Relaxed surfaces of CaY7Bi8 (Fm-3m)

Miller indices refer to the conventional cell with roughly a = 12.7 Å. A slab's termination, or an adsorbate's site, needn't be the most stable one. Unless it was free, the lattice is the bulk crystal's, which may come from another functional.

A (100) slab (16 Bi, 2 Ca and 14 Y atoms), relaxed in r2SCAN with the first 16 atoms held:
32
Lattice="8.9673 0 0 0 8.9673 0 0 0 24.8349" pbc="T T F"
Bi 2.274 2.274 6.299
Bi 6.694 2.274 6.299
Bi 2.274 6.694 6.299
Bi 6.694 6.694 6.299
Ca 0 0 6.422
Y 4.484 0 6.512
Y 0 4.484 6.512
Y 4.484 4.484 6.5
Bi 4.484 4.484 9.547
Bi 0 0 9.594
Bi 4.484 0 9.57
Y 2.242 2.242 9.57
Y 6.725 2.242 9.57
Bi 0 4.484 9.57
Y 2.242 6.725 9.57
Y 6.725 6.725 9.57
Bi 2.225 2.225 12.703
Bi 6.742 2.225 12.703
Bi 2.225 6.742 12.703
Bi 6.742 6.742 12.703
Y 0 0 12.773
Y 4.484 0 12.763
Y 0 4.484 12.763
Ca 4.484 4.484 12.805
Y 2.251 2.251 15.763
Y 6.716 2.251 15.763
Y 2.251 6.716 15.763
Y 6.716 6.716 15.763
Bi 4.484 0 16.009
Bi 0 4.484 16.009
Bi 0 0 16.054
Bi 4.484 4.484 16.168

A (100) slab (16 Bi, 2 Ca and 14 Y atoms), relaxed in r2SCAN with the first 16 atoms held:
32
Lattice="8.9673 0 0 0 8.9673 0 0 0 24.8349" pbc="T T F"
Bi 4.484 4.484 6.183
Bi 0 0 6.286
Bi 4.484 0 6.325
Bi 0 4.484 6.325
Y 2.251 2.251 6.548
Y 6.716 2.251 6.548
Y 2.251 6.716 6.548
Y 6.716 6.716 6.548
Y 0 0 9.594
Y 4.484 0 9.594
Bi 2.225 2.225 9.594
Bi 6.742 2.225 9.594
Y 0 4.484 9.594
Ca 4.484 4.484 9.594
Bi 2.225 6.742 9.594
Bi 6.742 6.742 9.594
Bi 0 0 12.725
Bi 4.484 0 12.723
Bi 0 4.484 12.723
Bi 4.484 4.484 12.741
Y 2.238 2.238 12.79
Y 6.73 2.238 12.79
Y 2.238 6.73 12.79
Y 6.73 6.73 12.79
Y 4.484 0 15.794
Y 0 4.484 15.794
Y 4.484 4.484 15.8
Ca 0 0 15.901
Bi 2.274 2.274 16.038
Bi 6.694 2.274 16.038
Bi 2.274 6.694 16.038
Bi 6.694 6.694 16.038

A (100) slab with H added as an adsorbate (16 Bi, 2 Ca, 1 H and 14 Y atoms), relaxed in r2SCAN with the first 16 atoms held:
33
Lattice="8.9673 0 0 0 8.9673 0 0 0 24.8349" pbc="T T F"
Bi 4.484 4.484 6.183
Bi 0 0 6.286
Bi 4.484 0 6.325
Bi 0 4.484 6.325
Y 2.251 2.251 6.548
Y 6.716 2.251 6.548
Y 2.251 6.716 6.548
Y 6.716 6.716 6.548
Y 0 0 9.594
Y 4.484 0 9.594
Bi 2.225 2.225 9.594
Bi 6.742 2.225 9.594
Y 0 4.484 9.594
Ca 4.484 4.484 9.594
Bi 2.225 6.742 9.594
Bi 6.742 6.742 9.594
Y 2.237 2.243 12.708
Bi 0.001 4.478 12.735
Bi 4.478 4.475 12.743
Bi 4.482 8.966 12.745
Bi 0.008 0.004 12.762
Y 6.73 2.231 12.785
Y 2.238 6.734 12.779
Y 6.734 6.724 12.773
Y 0.009 4.48 15.785
Y 4.463 4.469 15.771
Y 4.621 8.887 15.806
Ca 8.812 8.9 15.938
Bi 2.221 2.078 16.004
Bi 2.26 6.753 16.035
Bi 6.68 2.292 16.056
Bi 6.689 6.613 16.059
H 2.3 3.915 16.606

A (100) slab with H added as an adsorbate (16 Bi, 2 Ca, 1 H and 14 Y atoms), relaxed in r2SCAN with the first 16 atoms held:
33
Lattice="8.9673 0 0 0 8.9673 0 0 0 24.8349" pbc="T T F"
Bi 4.484 4.484 6.183
Bi 0 0 6.286
Bi 4.484 0 6.325
Bi 0 4.484 6.325
Y 2.251 2.251 6.548
Y 6.716 2.251 6.548
Y 2.251 6.716 6.548
Y 6.716 6.716 6.548
Y 0 0 9.594
Y 4.484 0 9.594
Bi 2.225 2.225 9.594
Bi 6.742 2.225 9.594
Y 0 4.484 9.594
Ca 4.484 4.484 9.594
Bi 2.225 6.742 9.594
Bi 6.742 6.742 9.594
Bi 4.502 0.016 12.727
Bi 0.016 4.502 12.727
Bi 4.49 4.49 12.734
Y 6.706 6.706 12.679
Y 2.24 2.24 12.772
Y 6.75 2.25 12.791
Y 2.25 6.75 12.791
Bi 8.94 8.94 12.808
Y 4.49 0.143 15.775
Y 0.143 4.49 15.775
Y 4.54 4.54 15.76
Ca 0.158 0.158 16.004
Bi 6.768 2.348 16.047
Bi 2.348 6.768 16.047
Bi 6.843 6.843 16.038
Bi 2.361 2.361 16.055
H 5.837 5.837 17.206

A (100) slab with H added as an adsorbate (16 Bi, 2 Ca, 1 H and 14 Y atoms), relaxed in r2SCAN with the first 16 atoms held:
33
Lattice="8.9673 0 0 0 8.9673 0 0 0 24.8349" pbc="T T F"
Bi 2.274 2.274 6.299
Bi 6.694 2.274 6.299
Bi 2.274 6.694 6.299
Bi 6.694 6.694 6.299
Ca 0 0 6.422
Y 4.484 0 6.512
Y 0 4.484 6.512
Y 4.484 4.484 6.5
Bi 4.484 4.484 9.547
Bi 0 0 9.594
Bi 4.484 0 9.57
Y 2.242 2.242 9.57
Y 6.725 2.242 9.57
Bi 0 4.484 9.57
Y 2.242 6.725 9.57
Y 6.725 6.725 9.57
Y 0 0 12.734
Bi 2.235 2.235 12.73
Bi 6.732 2.235 12.73
Ca 4.484 4.484 12.678
Bi 2.235 6.732 12.73
Bi 6.732 6.732 12.73
Y 4.484 0 12.764
Y 0 4.484 12.764
Y 2.188 2.188 15.75
Y 6.78 2.188 15.75
Y 2.188 6.78 15.75
Y 6.78 6.78 15.75
Bi 4.484 0 16.03
Bi 0 4.484 16.03
Bi 0 0 16.109
Bi 4.484 4.484 16.195
H 4.484 4.484 17.981

A (100) slab with CO added as an adsorbate (16 Bi, 1 C, 2 Ca, 1 O and 14 Y atoms), relaxed in r2SCAN with the first 16 atoms held:
34
Lattice="8.9673 0 0 0 8.9673 0 0 0 24.8349" pbc="T T F"
Bi 4.484 4.484 6.183
Bi 0 0 6.286
Bi 4.484 0 6.325
Bi 0 4.484 6.325
Y 2.251 2.251 6.548
Y 6.716 2.251 6.548
Y 2.251 6.716 6.548
Y 6.716 6.716 6.548
Y 0 0 9.594
Y 4.484 0 9.594
Bi 2.225 2.225 9.594
Bi 6.742 2.225 9.594
Y 0 4.484 9.594
Ca 4.484 4.484 9.594
Bi 2.225 6.742 9.594
Bi 6.742 6.742 9.594
Bi 0 -0.001 12.73
Bi 0 4.483 12.707
Bi 4.484 8.964 12.733
Y 2.234 2.24 12.79
Y 6.734 2.24 12.79
Bi 4.484 4.483 12.751
Y 2.23 6.721 12.792
Y 6.737 6.721 12.792
Y 4.483 0.003 15.803
Y 0 4.472 15.824
Y 4.483 4.48 15.805
Ca 0 0.003 15.902
Bi 2.28 2.271 16.064
Bi 6.687 2.271 16.064
Bi 2.281 6.696 16.062
Bi 6.685 6.696 16.062
C 8.955 4.919 18.306
O 8.949 5.136 19.417
